Relaxed surfaces of Ru3Si3Y2 (P4/nmm)

Miller indices refer to the conventional cell with roughly a = 4.2 Å, c = 32.0 Å. A slab's termination, or an adsorbate's site, needn't be the most stable one. Unless it was free, the lattice is the bulk crystal's, which may come from another functional.

A (001) slab (12 Ru, 12 Si and 8 Y atoms), relaxed in r2SCAN with the first 21 atoms held:
32
Lattice="4.18 0 0 0 4.18 0 0 0 45.0213" pbc="T T F"
Y 0 2.09 14.177
Si 2.09 0 15.069
Ru 0 0 16.261
Ru 2.09 2.09 16.261
Si 0 2.09 17.397
Y 2.09 0 18.649
Si 0 2.09 19.915
Ru 0 0 21.02
Ru 2.09 2.09 21.02
Si 2.09 0 22.129
Y 0 2.09 23.399
Si 2.09 0 24.665
Ru 0 0 25.774
Ru 2.09 2.09 25.774
Si 0 2.09 26.883
Y 2.09 0 28.149
Si 0 2.09 29.419
Ru 0 0 30.528
Ru 2.09 2.09 30.528
Si 2.09 0 31.633
Y 0 2.09 32.899
Y 0 2.09 7.734
Si 2.09 0 8.535
Ru 0 0 9.75
Ru 2.09 2.09 9.75
Si 0 2.09 10.987
Y 2.09 0 11.851
Si 2.09 0 34.16
Ru 0 0 35.315
Ru 2.09 2.09 35.315
Si 0 2.09 36.507
Y 2.09 0 37.322

A (100) slab (36 Ru, 36 Si and 24 Y atoms), relaxed in r2SCAN:
96
Lattice="4.18 0 0 0 32.0824 0 0 0 25.75" pbc="T T F"
Y 2.09 20.602 7.544
Y 2.09 14.143 7.575
Si 2.09 17.245 7.629
Si 2.09 23.706 7.613
Si 2.09 26.262 7.645
Si 2.09 1.11 7.683
Si 2.09 3.711 7.693
Si 2.09 10.724 7.718
Ru 0 16.093 7.686
Ru 0 22.554 7.681
Ru 0 27.381 7.704
Ru 0 32.072 7.727
Ru 0 4.824 7.754
Ru 0 9.6 7.752
Y 2.09 29.721 7.825
Y 2.09 7.159 7.876
Y 0 2.399 9.713
Y 0 11.642 9.694
Si 0 14.804 9.713
Ru 2.09 16.021 9.743
Y 0 18.134 9.679
Si 0 21.318 9.687
Ru 2.09 22.518 9.698
Y 0 24.962 9.673
Ru 2.09 27.338 9.744
Ru 2.09 0.006 9.767
Ru 2.09 4.8 9.791
Si 0 5.909 9.814
Si 0 8.423 9.804
Ru 2.09 9.544 9.812
Si 0 28.45 9.775
Si 0 30.973 9.783
Ru 0 0.015 11.84
Si 2.09 1.135 11.84
Y 2.09 13.965 11.842
Ru 0 16.03 11.82
Si 2.09 17.262 11.821
Y 2.09 20.439 11.788
Ru 0 22.517 11.772
Si 2.09 23.662 11.782
Si 2.09 26.18 11.804
Ru 0 27.295 11.817
Y 2.09 29.705 11.843
Si 2.09 3.654 11.856
Ru 0 4.778 11.866
Y 2.09 7.175 11.892
Ru 0 9.567 11.884
Si 2.09 10.766 11.878
Y 0 2.377 13.907
Ru 2.09 4.787 13.933
Si 0 5.902 13.946
Si 0 14.82 13.929
Ru 2.09 16.053 13.93
Y 0 18.117 13.908
Si 0 21.316 13.873
Ru 2.09 22.516 13.867
Y 0 24.907 13.858
Ru 2.09 27.305 13.884
Si 0 28.428 13.895
Si 0 30.947 13.91
Ru 2.09 32.067 13.91
Si 0 8.421 13.968
Ru 2.09 9.565 13.979
Y 0 11.644 13.962
Ru 0 22.538 15.939
Si 2.09 23.66 15.946
Si 2.09 26.173 15.936
Si 2.09 1.109 15.967
Si 2.09 3.632 15.975
Ru 0 4.744 16.006
Ru 0 16.061 16.007
Si 2.09 17.278 16.037
Ru 0 27.282 15.959
Y 2.09 29.683 16.037
Ru 0 32.077 15.983
Y 2.09 7.12 16.077
Ru 0 9.564 16.052
Si 2.09 10.764 16.063
Y 2.09 13.948 16.071
Y 2.09 20.44 16.056
Y 0 2.362 17.925
Y 0 24.923 17.874
Ru 2.09 0.01 18.023
Ru 2.09 4.701 18.046
Si 0 21.359 18.032
Ru 2.09 22.482 17.998
Ru 2.09 27.258 17.996
Si 0 5.82 18.105
Si 0 8.376 18.137
Ru 2.09 9.529 18.069
Si 0 14.838 18.121
Ru 2.09 15.99 18.064
Si 0 28.371 18.057
Si 0 30.973 18.067
Y 0 11.48 18.206
Y 0 17.94 18.175

A (113) slab (48 Ru, 48 Si and 32 Y atoms), relaxed in r2SCAN with the first 60 atoms held:
128
Lattice="5.9114 0 0 2.9557 33.2853 0 0 0 29.2718" pbc="T T F"
Ru 2.956 26.341 11.945
Ru 5.911 26.341 11.945
Y 1.478 9.997 12.028
Si 4.434 32.386 12.082
Y 4.434 0.32 12.42
Si 7.389 22.455 12.404
Y 4.434 12.273 12.657
Y 4.434 23.662 12.738
Si 1.478 1.545 12.758
Ru 2.956 7.594 12.897
Ru 5.911 7.594 12.897
Si 1.478 13.1 12.885
Si 7.389 24.882 13.075
Ru 2.956 30.923 13.211
Ru 5.911 30.923 13.211
Si 4.434 3.679 13.348
Si 4.434 15.461 13.538
Ru 2.956 20.967 13.526
Ru 5.911 20.967 13.526
Y 1.478 4.899 13.685
Si 4.434 27.016 13.665
Y 1.478 16.288 13.766
Si 4.434 6.106 14.019
Y 7.389 28.241 14.003
Si 4.434 29.461 14.341
Y 4.434 18.564 14.395
Ru 2.956 2.22 14.478
Ru 5.911 2.22 14.478
Si 1.478 8.35 14.639
Ru 2.956 13.887 14.636
Ru 5.911 13.887 14.636
Si 7.389 19.424 14.633
Ru 2.956 25.554 14.794
Ru 5.911 25.554 14.794
Y 4.434 9.21 14.876
Si 7.389 31.598 14.931
Si 4.434 21.668 15.253
Y 4.434 32.818 15.269
Y 1.478 11.485 15.506
Si 4.434 0.757 15.607
Y 7.389 22.875 15.587
Ru 2.956 6.807 15.746
Ru 5.911 6.807 15.746
Si 4.434 12.313 15.734
Si 4.434 24.095 15.924
Ru 2.956 30.136 16.06
Ru 5.911 30.136 16.06
Si 1.478 2.891 16.197
Si 1.478 14.673 16.387
Ru 2.956 20.179 16.375
Ru 5.911 20.179 16.375
Y 4.434 4.111 16.534
Si 7.389 26.229 16.514
Y 4.434 15.501 16.615
Si 1.478 5.318 16.868
Y 4.434 27.453 16.852
Y 7.389 17.776 17.244
Si 7.389 28.673 17.189
Ru 2.956 1.432 17.327
Ru 5.911 1.432 17.327
Si 4.434 5.171 7.797
Y 1.478 6.332 8.279
Si 4.434 7.482 8.481
Ru 2.878 3.773 8.848
Ru 5.989 3.773 8.848
Si 1.478 10.093 9.103
Y 4.434 10.708 9.166
Si 7.389 33.12 9.373
Y 1.478 1.012 9.687
Y 1.478 13.132 9.828
Si 4.434 2.286 9.875
Ru 2.939 8.411 9.996
Ru 5.928 8.411 9.996
Si 4.434 13.658 10.114
Ru 2.998 31.71 10.41
Ru 5.869 31.71 10.41
Si 1.478 4.466 10.576
Si 1.478 16.347 10.789
Ru 3.019 21.72 10.832
Ru 5.849 21.72 10.832
Y 4.434 5.599 10.864
Y 4.434 16.976 10.881
Si 7.389 27.788 10.925
Si 1.478 6.898 11.188
Y 7.389 19.52 11.327
Y 4.434 28.942 11.276
Si 7.389 30.231 11.47
Ru 2.969 2.98 11.626
Ru 5.898 2.98 11.626
Ru 2.956 14.709 11.71
Ru 5.911 14.709 11.71
Si 4.434 9.141 11.776
Si 4.434 20.133 11.787
Si 4.434 7.608 17.495
Ru 2.954 13.097 17.484
Ru 5.913 13.097 17.484
Si 4.434 18.628 17.492
Ru 2.969 24.795 17.646
Ru 5.898 24.795 17.646
Si 4.434 30.829 17.801
Y 1.478 8.221 17.941
Y 7.389 32.116 17.997
Si 7.389 20.878 18.083
Si 4.434 33.271 18.347
Ru 3.015 6.031 18.445
Ru 5.852 6.031 18.445
Y 4.434 22.172 18.401
Y 4.434 10.788 18.531
Si 1.478 11.532 18.615
Si 7.389 23.311 18.695
Ru 2.914 29.351 18.861
Ru 5.953 29.351 18.861
Si 4.434 13.934 19.233
Ru 2.939 19.356 19.28
Ru 5.928 19.356 19.28
Si 4.434 25.493 19.396
Y 1.478 14.586 19.605
Y 7.389 26.764 19.585
Si 4.434 27.943 19.9
Y 4.434 17.09 20.1
Ru 2.966 12.381 20.221
Ru 5.901 12.381 20.221
Si 7.389 17.722 20.22
Ru 2.877 24.007 20.422
Ru 5.99 24.007 20.422
Si 4.434 20.308 20.781
Y 7.389 21.452 20.992
Si 4.434 22.609 21.468

A (111) slab (48 Ru, 48 Si and 32 Y atoms), relaxed in r2SCAN with the first 48 atoms held:
128
Lattice="5.9114 0 0 2.9557 32.2183 0 0 0 26.8699" pbc="T T F"
Si 1.478 2.952 11.262
Si 4.434 5.156 11.465
Ru 2.956 21.932 11.527
Ru 5.911 21.932 11.527
Y 1.478 6.417 11.581
Si 4.434 7.664 11.696
Si 1.478 9.982 11.91
Y 4.434 10.87 11.992
Ru 2.956 26.671 11.963
Ru 5.911 26.671 11.963
Y 1.478 13.222 12.208
Si 4.434 14.076 12.287
Ru 2.956 31.405 12.399
Ru 5.911 31.405 12.399
Si 7.389 16.515 12.512
Y 4.434 17.37 12.59
Ru 2.956 3.92 12.835
Ru 5.911 3.92 12.835
Y 7.389 19.721 12.807
Si 4.434 20.609 12.889
Si 7.389 22.928 13.102
Y 4.434 24.174 13.217
Ru 2.956 8.659 13.272
Ru 5.911 8.659 13.272
Si 7.389 25.435 13.333
Si 4.434 27.64 13.537
Y 7.389 28.905 13.653
Si 4.434 30.165 13.769
Ru 2.956 15.16 13.871
Ru 5.911 15.16 13.871
Si 4.434 0.155 13.973
Y 1.478 1.416 14.089
Si 4.434 2.68 14.205
Si 1.478 4.885 14.408
Y 4.434 6.146 14.525
Ru 2.956 21.661 14.47
Ru 5.911 21.661 14.47
Si 1.478 7.392 14.639
Si 4.434 9.711 14.853
Y 1.478 10.599 14.935
Ru 2.956 26.4 14.906
Ru 5.911 26.4 14.906
Y 4.434 12.95 15.151
Si 1.478 13.805 15.23
Ru 2.956 31.134 15.343
Ru 5.911 31.134 15.343
Si 4.434 16.244 15.455
Y 7.389 17.099 15.534
Si 4.434 28.101 7.782
Ru 2.944 15.672 8.108
Ru 5.923 15.673 8.108
Y 7.389 29.353 8.065
Si 4.434 30.493 8.084
Si 4.434 0.747 8.266
Y 1.478 1.911 8.484
Si 4.434 3.067 8.473
Si 1.478 5.533 8.673
Ru 2.908 22.209 8.716
Ru 5.959 22.209 8.716
Y 4.434 6.683 8.905
Si 1.478 7.851 8.892
Y 1.478 11.078 9.049
Si 4.434 10.447 9.053
Y 4.434 13.607 9.1
Ru 2.881 26.935 9.076
Ru 5.986 26.935 9.076
Si 1.478 14.312 9.352
Ru 2.958 31.636 9.431
Ru 5.91 31.636 9.431
Si 4.434 16.784 9.543
Y 7.389 17.532 9.495
Y 4.434 20.151 9.625
Ru 2.959 4.191 9.843
Ru 5.909 4.191 9.843
Si 7.389 20.846 9.944
Si 4.434 23.221 10.149
Y 7.389 24.321 10.227
Ru 2.975 8.999 10.262
Ru 5.892 8.999 10.262
Si 4.434 25.703 10.373
Si 7.389 27.928 10.645
Y 4.434 29.063 10.77
Ru 2.957 15.435 10.928
Ru 5.91 15.435 10.928
Si 7.389 30.417 10.861
Si 1.478 0.422 11.039
Y 4.434 1.68 11.267
Y 4.434 19.383 15.617
Ru 2.956 3.647 15.763
Ru 5.911 3.647 15.763
Si 7.389 20.307 15.817
Si 4.434 22.632 16.028
Y 7.389 23.978 16.122
Ru 2.95 8.385 16.201
Ru 5.917 8.385 16.201
Si 4.434 25.127 16.221
Si 7.389 27.361 16.508
Y 4.434 28.788 16.699
Si 7.389 29.876 16.713
Ru 2.954 14.862 16.894
Ru 5.913 14.862 16.894
Si 4.434 32.131 16.909
Si 1.478 2.39 17.128
Y 4.434 1.144 17.176
Si 4.434 4.629 17.334
Ru 2.975 21.324 17.436
Ru 5.892 21.324 17.436
Y 1.478 5.82 17.563
Si 4.434 7.106 17.578
Si 1.478 9.505 17.775
Ru 3.021 26.094 17.791
Ru 5.846 26.094 17.791
Y 4.434 10.199 18.074
Y 1.478 12.776 18.11
Si 4.434 13.412 18.089
Ru 2.951 30.894 18.154
Ru 5.916 30.894 18.154
Si 7.389 16.175 18.282
Y 4.434 16.735 18.468
Ru 2.952 3.393 18.574
Ru 5.915 3.393 18.574
Si 4.434 19.814 18.569
Y 7.389 19.231 18.683
Si 7.389 22.49 18.774
Y 4.434 23.665 18.789
Ru 2.9 8.119 18.994
Ru 5.968 8.119 18.994
Si 7.389 24.891 19.075

A (103) slab (36 Ru, 36 Si and 24 Y atoms), relaxed in r2SCAN with the first 34 atoms held:
96
Lattice="4.18 0 0 0 34.4461 0 0 0 26.7623" pbc="T T F"
Y 2.09 5.114 11.326
Y 0 34.375 11.543
Y 2.09 29.191 11.761
Y 0 24.006 11.978
Ru 0 7.338 12.195
Si 0 13.039 12.18
Y 2.09 19.08 12.297
Ru 2.09 2.145 12.409
Si 2.09 8.449 12.629
Ru 2.09 14.18 12.625
Ru 0 31.403 12.625
Si 0 3.174 12.812
Ru 2.09 26.214 12.841
Si 2.09 32.435 13.029
Ru 0 21.021 13.055
Si 0 27.247 13.245
Y 0 16.12 13.384
Si 2.09 22.079 13.469
Si 0 5.519 13.728
Y 2.09 11.479 13.814
Si 2.09 0.351 13.952
Ru 2.09 6.577 14.142
Si 0 29.609 14.168
Ru 0 1.384 14.356
Si 2.09 24.424 14.386
Ru 0 13.419 14.572
Si 0 19.15 14.568
Ru 2.09 30.642 14.572
Ru 0 25.453 14.788
Y 0 8.519 14.901
Si 2.09 14.559 15.018
Ru 2.09 20.26 15.002
Y 2.09 3.592 15.219
Y 0 32.853 15.436
Y 0 1.483 8.002
Y 2.09 30.761 8.198
Si 0 14.959 8.28
Y 2.09 21.048 8.308
Y 0 25.613 8.392
Ru 0 9.069 8.533
Ru 2.09 3.608 8.557
Ru 2.09 15.87 8.836
Ru 0 32.904 8.76
Si 0 4.672 8.911
Si 2.09 10.06 8.92
Ru 2.09 27.714 8.968
Si 2.09 33.938 9.091
Ru 0 22.559 9.241
Si 0 28.757 9.289
Y 0 17.673 9.433
Si 2.09 23.639 9.557
Si 0 7.077 9.799
Y 2.09 13.109 9.792
Si 2.09 1.835 10.089
Ru 2.09 8.099 10.276
Si 0 31.093 10.296
Ru 0 2.882 10.469
Si 2.09 25.936 10.515
Ru 0 14.996 10.699
Si 0 20.629 10.685
Ru 2.09 32.142 10.676
Ru 0 26.967 10.889
Y 0 10.071 11.042
Ru 2.09 21.762 11.088
Si 2.09 16.126 11.191
Y 2.09 27.703 15.697
Y 0 22.492 15.922
Si 0 11.468 15.996
Ru 0 5.819 16.108
Y 2.09 17.509 16.141
Ru 2.09 0.624 16.292
Si 2.09 6.934 16.519
Ru 2.09 12.594 16.496
Ru 0 29.862 16.492
Si 0 1.649 16.677
Ru 2.09 24.639 16.705
Ru 0 19.454 16.914
Si 2.09 30.896 16.94
Si 0 25.664 17.148
Y 0 14.465 17.413
Si 2.09 20.465 17.402
Si 0 3.94 17.651
Y 2.09 9.902 17.74
Si 2.09 33.276 17.859
Ru 2.09 5.01 17.96
Si 0 28.032 17.982
Si 2.09 22.824 18.209
Ru 0 34.332 18.209
Ru 0 11.696 18.35
Si 0 17.486 18.261
Ru 2.09 29.02 18.307
Ru 0 23.811 18.534
Ru 2.09 18.476 18.659
Y 2.09 1.986 18.777
Y 0 6.539 18.888
Si 2.09 12.601 18.916

A (102) slab (36 Ru, 36 Si and 24 Y atoms), relaxed in r2SCAN:
96
Lattice="4.18 0 0 0 33.1538 0 0 0 27.0599" pbc="T T F"
Ru 2.09 4.219 7.811
Si 0 21.702 7.761
Y 2.09 14.037 7.876
Si 0 5.259 8.025
Ru 2.09 22.609 8.165
Y 2.09 29.896 8.226
Ru 0 32.064 8.533
Si 0 7.662 8.614
Ru 0 15.675 8.585
Si 2.09 0.002 8.758
Si 2.09 16.813 8.827
Y 0 24.814 8.795
Ru 2.09 8.741 9.003
Y 0 10.608 9.318
Si 2.09 2.512 9.372
Y 2.09 19.932 9.365
Ru 2.09 26.983 9.36
Si 0 28.028 9.522
Ru 0 3.596 9.703
Ru 0 21.907 10.096
Si 0 13.827 10.154
Y 2.09 5.835 10.261
Si 0 30.48 10.258
Ru 2.09 14.993 10.507
Si 2.09 22.991 10.479
Ru 2.09 31.564 10.521
Ru 0 8.204 10.962
Y 0 17.041 11.028
Y 0 0.749 11.091
Si 2.09 25.386 11.1
Si 2.09 9.357 11.268
Ru 0 26.459 11.341
Ru 2.09 3.02 11.696
Si 0 20.117 11.73
Y 2.09 28.72 11.91
Si 0 4.104 11.985
Y 2.09 12.445 11.975
Ru 2.09 21.258 12.064
Ru 0 14.456 12.507
Ru 0 31.05 12.522
Si 0 6.555 12.679
Si 2.09 15.656 12.835
Y 0 23.609 12.752
Si 2.09 32.129 12.828
Ru 2.09 7.664 12.966
Si 2.09 1.401 13.413
Ru 2.09 25.941 13.369
Y 0 9.666 13.494
Y 2.09 18.745 13.566
Si 0 27.009 13.647
Ru 0 2.469 13.69
Ru 0 20.746 14.094
Si 0 12.755 14.225
Si 0 29.436 14.232
Y 2.09 4.801 14.308
Si 2.09 21.856 14.381
Ru 2.09 30.514 14.538
Ru 2.09 13.955 14.552
Ru 0 7.152 14.996
Y 0 15.966 15.084
Si 2.09 24.307 15.075
Y 0 32.844 15.15
Si 2.09 8.294 15.33
Ru 0 25.391 15.364
Ru 2.09 1.952 15.719
Si 0 19.053 15.792
Si 0 3.024 15.96
Y 2.09 11.37 16.032
Y 2.09 27.662 15.969
Ru 2.09 20.207 16.097
Ru 0 30 16.539
Si 0 5.42 16.581
Ru 0 13.417 16.553
Y 0 22.576 16.799
Si 2.09 31.084 16.802
Si 2.09 14.584 16.906
Ru 2.09 6.503 16.964
Ru 2.09 24.814 17.356
Si 2.09 0.383 17.538
Ru 0 1.428 17.7
Y 0 8.479 17.695
Y 2.09 17.802 17.742
Si 0 25.899 17.688
Ru 0 19.67 18.056
Si 0 11.598 18.233
Y 2.09 3.597 18.265
Si 0 28.409 18.302
Si 2.09 20.748 18.446
Ru 2.09 12.735 18.474
Ru 2.09 29.5 18.527
Y 0 31.669 18.834
Ru 0 5.801 18.895
Si 2.09 23.151 19.035
Y 0 14.374 19.184
Ru 0 24.191 19.249
Si 2.09 6.709 19.299

A (113) slab (48 Ru, 48 Si and 32 Y atoms), relaxed in r2SCAN with the first 48 atoms held:
128
Lattice="5.9114 0 0 2.9557 33.2853 0 0 0 26.5593" pbc="T T F"
Si 4.434 7.68 11.306
Y 7.389 29.815 11.291
Si 4.434 31.035 11.628
Y 4.434 20.139 11.683
Ru 2.956 3.795 11.765
Ru 5.911 3.795 11.765
Si 1.478 9.925 11.926
Ru 2.956 15.462 11.923
Ru 5.911 15.462 11.923
Si 7.389 20.999 11.92
Ru 2.956 27.129 12.081
Ru 5.911 27.129 12.081
Y 4.434 10.784 12.164
Si 7.389 33.173 12.219
Si 4.434 23.243 12.541
Y 1.478 1.108 12.556
Y 1.478 13.06 12.793
Si 4.434 2.332 12.894
Y 7.389 24.449 12.874
Ru 2.956 8.382 13.033
Ru 5.911 8.382 13.033
Si 4.434 13.888 13.022
Si 4.434 25.67 13.211
Ru 2.956 31.71 13.348
Ru 5.911 31.71 13.348
Si 1.478 4.466 13.484
Si 1.478 16.248 13.674
Ru 2.956 21.754 13.663
Ru 5.911 21.754 13.663
Y 4.434 5.686 13.821
Si 7.389 27.804 13.801
Y 4.434 17.075 13.903
Y 4.434 29.028 14.14
Si 1.478 6.893 14.155
Y 7.389 19.351 14.532
Si 7.389 30.248 14.477
Ru 2.956 3.007 14.614
Ru 5.911 3.007 14.614
Si 4.434 9.137 14.775
Ru 2.956 14.674 14.772
Ru 5.911 14.674 14.772
Si 4.434 20.211 14.769
Ru 2.956 26.341 14.93
Ru 5.911 26.341 14.93
Y 1.478 9.997 15.013
Si 4.434 32.386 15.068
Y 4.434 0.32 15.405
Si 7.389 22.455 15.39
Ru 2.958 33.213 7.794
Ru 5.909 33.213 7.794
Si 1.478 5.982 7.933
Si 7.389 17.972 8.006
Ru 3.004 23.31 8.117
Ru 5.863 23.31 8.117
Y 4.434 18.543 8.18
Si 7.389 29.352 8.252
Y 4.434 7.137 8.4
Y 4.434 30.726 8.501
Si 1.478 8.278 8.629
Y 7.389 21.103 8.636
Si 7.389 31.76 8.795
Ru 3.028 4.58 8.979
Ru 5.839 4.58 8.979
Ru 2.875 16.401 9.139
Ru 5.992 16.401 9.139
Si 4.434 21.744 9.086
Si 4.434 10.876 9.195
Y 1.478 11.494 9.307
Ru 3.026 27.972 9.305
Ru 5.841 27.972 9.305
Si 1.478 0.68 9.393
Y 4.434 1.759 9.574
Si 7.389 24.057 9.701
Y 4.434 14.034 9.756
Y 4.434 25.163 9.94
Si 1.478 3.118 10.027
Ru 2.975 9.23 10.129
Ru 5.893 9.23 10.129
Si 1.478 14.719 10.147
Si 7.389 26.501 10.322
Ru 2.951 32.497 10.524
Ru 5.916 32.497 10.524
Si 4.434 5.272 10.695
Si 4.434 17.068 10.826
Ru 2.954 22.539 10.828
Ru 5.913 22.539 10.828
Y 1.478 6.4 10.997
Y 7.389 17.89 11.038
Si 4.434 28.641 11.012
Si 1.478 1.521 15.684
Y 4.434 12.246 15.662
Y 4.434 23.72 15.701
Ru 2.96 7.604 15.869
Ru 5.907 7.604 15.869
Si 1.478 13.069 15.871
Si 7.389 24.86 16.004
Ru 2.959 30.903 16.249
Ru 5.909 30.903 16.249
Si 4.434 3.67 16.35
Si 4.434 15.417 16.547
Ru 2.937 20.899 16.567
Ru 5.93 20.899 16.567
Y 1.478 5.012 16.731
Si 4.434 26.985 16.694
Y 1.478 16.102 16.938
Y 7.389 28.247 16.869
Si 4.434 6.094 17.006
Si 4.434 29.378 17.138
Ru 2.886 2.214 17.402
Ru 5.981 2.214 17.402
Y 4.434 18.635 17.389
Si 7.389 19.254 17.502
Si 1.478 8.406 17.608
Ru 3.036 13.737 17.558
Ru 5.831 13.737 17.558
Ru 2.886 25.534 17.726
Ru 5.981 25.534 17.726
Si 7.389 31.789 17.79
Y 4.434 32.95 17.99
Y 4.434 9.041 18.076
Si 4.434 21.841 18.074
Y 7.389 22.985 18.3
Si 4.434 0.825 18.466
Y 1.478 11.596 18.519
Ru 2.903 6.844 18.586
Ru 5.964 6.844 18.586
Si 4.434 12.169 18.696
Si 4.434 24.126 18.776

A (101) slab (36 Ru, 36 Si and 24 Y atoms), relaxed in r2SCAN:
96
Lattice="4.18 0 0 0 32.3536 0 0 0 27.5035" pbc="T T F"
Ru 0 9.224 7.867
Si 2.09 10.298 8.012
Y 0 24.59 8
Ru 2.09 26.767 8.046
Si 0 27.896 8.141
Y 2.09 13.596 8.255
Si 0 30.45 8.459
Ru 0 15.522 8.629
Ru 2.09 31.555 8.647
Si 2.09 16.671 8.741
Y 2.09 19.973 8.99
Y 0 1.507 9.052
Ru 2.09 3.881 9.227
Si 0 4.978 9.304
Si 0 7.559 9.549
Ru 0 21.812 9.505
Si 2.09 22.91 9.53
Ru 2.09 8.672 9.776
Si 2.09 25.422 9.951
Y 0 10.784 10.072
Ru 0 26.519 10.079
Y 2.09 28.94 10.331
Si 0 13.956 10.448
Ru 2.09 15.149 10.658
Ru 0 31.28 10.67
Si 2.09 0.028 10.827
Y 0 17.242 10.904
Si 2.09 2.538 11.136
Ru 0 3.651 11.258
Si 0 20.334 11.381
Y 2.09 6.011 11.496
Ru 2.09 21.495 11.497
Ru 0 8.334 11.835
Y 0 23.886 11.836
Si 2.09 9.524 11.978
Ru 2.09 26.274 12.127
Si 0 27.387 12.281
Y 2.09 12.797 12.433
Si 0 29.885 12.577
Ru 0 14.843 12.71
Ru 2.09 30.992 12.725
Si 2.09 16.066 12.895
Y 0 1.019 13.029
Ru 2.09 3.394 13.316
Y 2.09 19.205 13.382
Si 0 4.497 13.471
Ru 0 21.284 13.585
Si 2.09 22.4 13.716
Si 0 6.984 13.788
Ru 2.09 8.099 13.918
Si 2.09 24.886 14.033
Y 0 10.178 14.122
Ru 0 25.989 14.187
Y 2.09 28.364 14.474
Si 0 13.318 14.609
Ru 2.09 14.54 14.793
Ru 0 30.745 14.778
Si 2.09 31.852 14.927
Y 0 16.586 15.07
Si 2.09 1.996 15.222
Ru 0 3.109 15.376
Si 0 19.859 15.525
Y 2.09 5.498 15.667
Ru 2.09 21.05 15.668
Ru 0 7.888 16.007
Y 0 23.372 16.007
Si 2.09 9.05 16.123
Ru 2.09 25.732 16.246
Si 0 26.846 16.367
Y 2.09 12.141 16.6
Si 0 29.356 16.676
Ru 0 14.234 16.846
Ru 2.09 30.457 16.834
Si 2.09 15.427 17.056
Y 0 0.444 17.172
Ru 2.09 2.864 17.425
Y 2.09 18.599 17.431
Si 0 3.961 17.552
Ru 0 20.712 17.728
Si 0 6.473 17.974
Ru 2.09 7.572 17.998
Si 2.09 21.824 17.955
Si 2.09 24.406 18.199
Ru 0 25.502 18.276
Y 0 9.411 18.514
Y 2.09 27.876 18.452
Si 0 12.712 18.762
Ru 2.09 13.861 18.874
Ru 0 30.182 18.857
Si 2.09 31.287 19.044
Y 0 15.787 19.249
Si 2.09 1.487 19.363
Ru 0 2.617 19.458
Y 2.09 4.794 19.503
Si 0 19.086 19.491
Ru 2.09 20.159 19.637

A (113) slab (48 Ru, 48 Si and 32 Y atoms), relaxed in r2SCAN:
128
Lattice="5.9114 0 0 2.9557 33.2853 0 0 0 26.6956" pbc="T T F"
Si 4.428 9.328 7.716
Ru 5.922 14.637 7.756
Y 1.464 9.994 7.958
Ru 2.961 26.214 8.039
Ru 5.909 26.214 8.04
Si 4.433 32.283 8.05
Y 4.406 12.525 8.409
Si 7.395 22.443 8.408
Y 4.434 0.175 8.528
Si 1.478 1.324 8.743
Y 4.435 23.78 8.727
Ru 2.969 7.78 8.818
Ru 5.893 7.784 8.817
Si 1.458 13.097 8.787
Si 7.391 24.792 9.072
Ru 2.886 30.893 9.121
Ru 5.981 30.894 9.121
Si 4.433 3.809 9.379
Si 4.453 15.47 9.397
Y 1.499 16.131 9.375
Ru 2.971 21.008 9.466
Ru 5.906 21.013 9.47
Y 1.479 5.007 9.648
Si 4.434 26.967 9.636
Si 4.432 6.21 9.817
Y 7.39 28.041 9.807
Y 4.447 18.639 10.073
Ru 2.955 2.28 10.235
Ru 5.912 2.28 10.235
Si 4.434 29.422 10.171
Si 7.394 19.427 10.415
Si 1.478 8.447 10.533
Ru 2.956 13.926 10.487
Ru 5.909 13.921 10.505
Y 4.439 9.284 10.679
Ru 2.955 25.513 10.796
Ru 5.914 25.514 10.796
Si 7.39 31.586 10.834
Y 4.434 32.683 11.103
Si 4.435 21.643 11.158
Si 4.433 0.785 11.407
Y 1.469 11.492 11.416
Y 7.392 22.779 11.492
Ru 2.966 6.856 11.598
Ru 5.9 6.854 11.597
Si 4.439 12.327 11.594
Si 4.435 24.05 11.918
Ru 2.954 30.086 11.908
Ru 5.913 30.086 11.909
Si 1.478 2.981 11.987
Ru 2.951 20.092 12.22
Ru 5.919 20.091 12.219
Si 1.472 14.694 12.266
Y 4.434 4.199 12.461
Y 4.44 15.511 12.527
Si 7.39 26.198 12.503
Si 1.477 5.396 12.739
Y 4.434 27.421 12.784
Ru 2.942 1.485 13.075
Ru 5.925 1.486 13.075
Y 7.388 17.741 13.087
Si 7.389 28.665 13.095
Ru 2.957 13.101 13.34
Si 4.433 18.58 13.345
Si 4.434 7.619 13.351
Ru 5.91 13.097 13.356
Y 1.479 8.458 13.609
Ru 2.943 24.713 13.62
Ru 5.926 24.713 13.621
Si 4.433 30.818 13.6
Y 7.389 32.063 13.912
Si 7.39 20.803 13.957
Si 1.477 0 14.192
Y 4.427 10.688 14.169
Y 4.433 22 14.235
Si 1.484 11.505 14.43
Ru 2.948 6.108 14.477
Ru 5.916 6.106 14.476
Si 7.39 23.218 14.709
Si 4.432 2.149 14.778
Ru 2.957 29.398 14.787
Ru 5.91 29.397 14.787
Si 4.428 13.872 15.101
Ru 2.967 19.345 15.099
Ru 5.901 19.343 15.098
Y 1.475 3.419 15.204
Y 1.486 14.707 15.28
Si 4.434 25.413 15.289
Si 4.432 4.555 15.538
Y 7.389 26.801 15.592
Ru 2.953 0.685 15.9
Ru 5.912 0.685 15.9
Si 4.433 27.898 15.861
Y 4.428 16.915 16.017
Ru 2.958 12.278 16.191
Ru 5.911 12.272 16.208
Si 7.389 17.751 16.163
Si 1.473 6.772 16.28
Ru 2.956 23.918 16.461
Ru 5.912 23.919 16.461
Si 7.389 30.062 16.524
Y 4.42 7.56 16.622
Si 4.436 19.989 16.879
Y 4.433 31.443 16.889
Y 7.388 21.191 17.047
Si 7.388 32.517 17.059
Ru 2.961 5.186 17.226
Ru 5.896 5.191 17.229
Y 1.456 10.068 17.32
Si 4.415 10.729 17.299
Si 4.434 22.39 17.316
Si 1.476 1.406 17.623
Ru 3.026 28.591 17.575
Ru 5.841 28.59 17.575
Si 1.498 13.102 17.908
Ru 2.974 18.415 17.879
Ru 5.898 18.419 17.877
Y 4.432 2.419 17.968
Si 7.39 24.875 17.953
Y 4.433 26.024 18.167
Si 1.472 3.755 18.288
Y 4.461 13.673 18.286
Si 7.39 27.201 18.646
Y 1.492 16.205 18.738
Ru 5.914 33.27 18.656
Ru 8.862 33.27 18.657
Ru 2.945 11.561 18.94
Si 4.44 16.871 18.98
